Relaxed crystal structures

Ti12Al7Si17 (Amm2), relaxed in PBEsol:
{"group": "Amm2", "cell": {"a": 7.194, "b": 10.828, "c": 13.302}, "sites": [["Ti", "2a", 0, 0, 0.102], ["Ti", "2b", 0.5, 0, 0.102], ["Ti", "4d", 0, 0.3317, 0.0995], ["Ti", "4e", 0.5, 0.3333, 0.0994], ["Ti", "4c", 0.2483, 0, 0.9072], ["Ti", "8f", 0.2559, 0.3274, 0.9085], ["Al", "2a", 0, 0, 0.4265], ["Si", "2b", 0.5, 0, 0.4388], ["Si", "4d", 0, 0.3338, 0.442], ["Si", "4e", 0.5, 0.3374, 0.4412], ["Si", "4c", 0.2477, 0, 0.5612], ["Si", "8f", 0.2505, 0.3348, 0.5669], ["Al", "2a", 0, 0, 0.753], ["Al", "2b", 0.5, 0, 0.7539], ["Al", "4d", 0, 0.3319, 0.7566], ["Al", "4e", 0.5, 0.3326, 0.755], ["Si", "4c", 0.2487, 0, 0.2551], ["Si", "8f", 0.2502, 0.3342, 0.2507]]}

Ti12NiAl6Si17 (Amm2), relaxed in PBEsol:
{"group": "Amm2", "cell": {"a": 7.166, "b": 10.89, "c": 13.135}, "sites": [["Ti", "2a", 0, 0, 0.102], ["Ti", "2b", 0.5, 0, 0.1031], ["Ti", "4d", 0, 0.3305, 0.0964], ["Ti", "4e", 0.5, 0.3343, 0.0972], ["Ti", "4c", 0.2485, 0, 0.9069], ["Ti", "8f", 0.2557, 0.3266, 0.9118], ["Ni", "2a", 0, 0, 0.4301], ["Si", "2b", 0.5, 0, 0.436], ["Si", "4d", 0, 0.3356, 0.4399], ["Si", "4e", 0.5, 0.3387, 0.4405], ["Si", "4c", 0.2395, 0, 0.5566], ["Si", "8f", 0.2509, 0.3358, 0.5684], ["Al", "2a", 0, 0, 0.7492], ["Al", "2b", 0.5, 0, 0.7518], ["Al", "4d", 0, 0.3353, 0.7602], ["Al", "4e", 0.5, 0.333, 0.7553], ["Si", "4c", 0.2457, 0, 0.263], ["Si", "8f", 0.2485, 0.3331, 0.2514]]}

Ti3Al2Si4 (Amm2), relaxed in r2SCAN:
{"group": "Amm2", "cell": {"a": 3.61, "b": 10.956, "c": 13.366}, "sites": [["Ti", "2a", 0, 0, 0.102], ["Ti", "4d", 0, 0.3316, 0.0965], ["Ti", "2b", 0.5, 0, 0.9047], ["Ti", "4e", 0.5, 0.3209, 0.908], ["Al", "2a", 0, 0, 0.4229], ["Si", "4d", 0, 0.3385, 0.4421], ["Si", "2b", 0.5, 0, 0.5547], ["Si", "4e", 0.5, 0.3367, 0.5652], ["Al", "2a", 0, 0, 0.7495], ["Al", "4d", 0, 0.3317, 0.755], ["Si", "2b", 0.5, 0, 0.2583], ["Si", "4e", 0.5, 0.3348, 0.2484]]}

Ti3Al2Si4 (Imm2), relaxed in r2SCAN:
{"group": "Imm2", "cell": {"a": 3.616, "b": 10.936, "c": 26.75}, "sites": [["Ti", "2b", 0, 0.5, 0.452], ["Ti", "4d", 0, 0.1782, 0.4532], ["Ti", "2a", 0, 0, 0.0498], ["Ti", "4d", 0, 0.3317, 0.0473], ["Ti", "2a", 0, 0, 0.7011], ["Ti", "4d", 0, 0.3224, 0.702], ["Ti", "2b", 0, 0.5, 0.7987], ["Ti", "4d", 0, 0.1659, 0.7984], ["Al", "2b", 0, 0.5, 0.9601], ["Al", "2a", 0, 0, 0.213], ["Al", "2b", 0, 0.5, 0.1233], ["Al", "4d", 0, 0.1669, 0.1258], ["Al", "2a", 0, 0, 0.875], ["Al", "4d", 0, 0.3315, 0.8756], ["Si", "4d", 0, 0.1625, 0.9702], ["Si", "2a", 0, 0, 0.5265], ["Si", "4d", 0, 0.3363, 0.5315], ["Si", "2b", 0, 0.5, 0.6288], ["Si", "4d", 0, 0.1656, 0.624], ["Si", "4d", 0, 0.3369, 0.22], ["Si", "2b", 0, 0.5, 0.2818], ["Si", "4d", 0, 0.1662, 0.279], ["Si", "2a", 0, 0, 0.378], ["Si", "4d", 0, 0.3346, 0.3754]]}
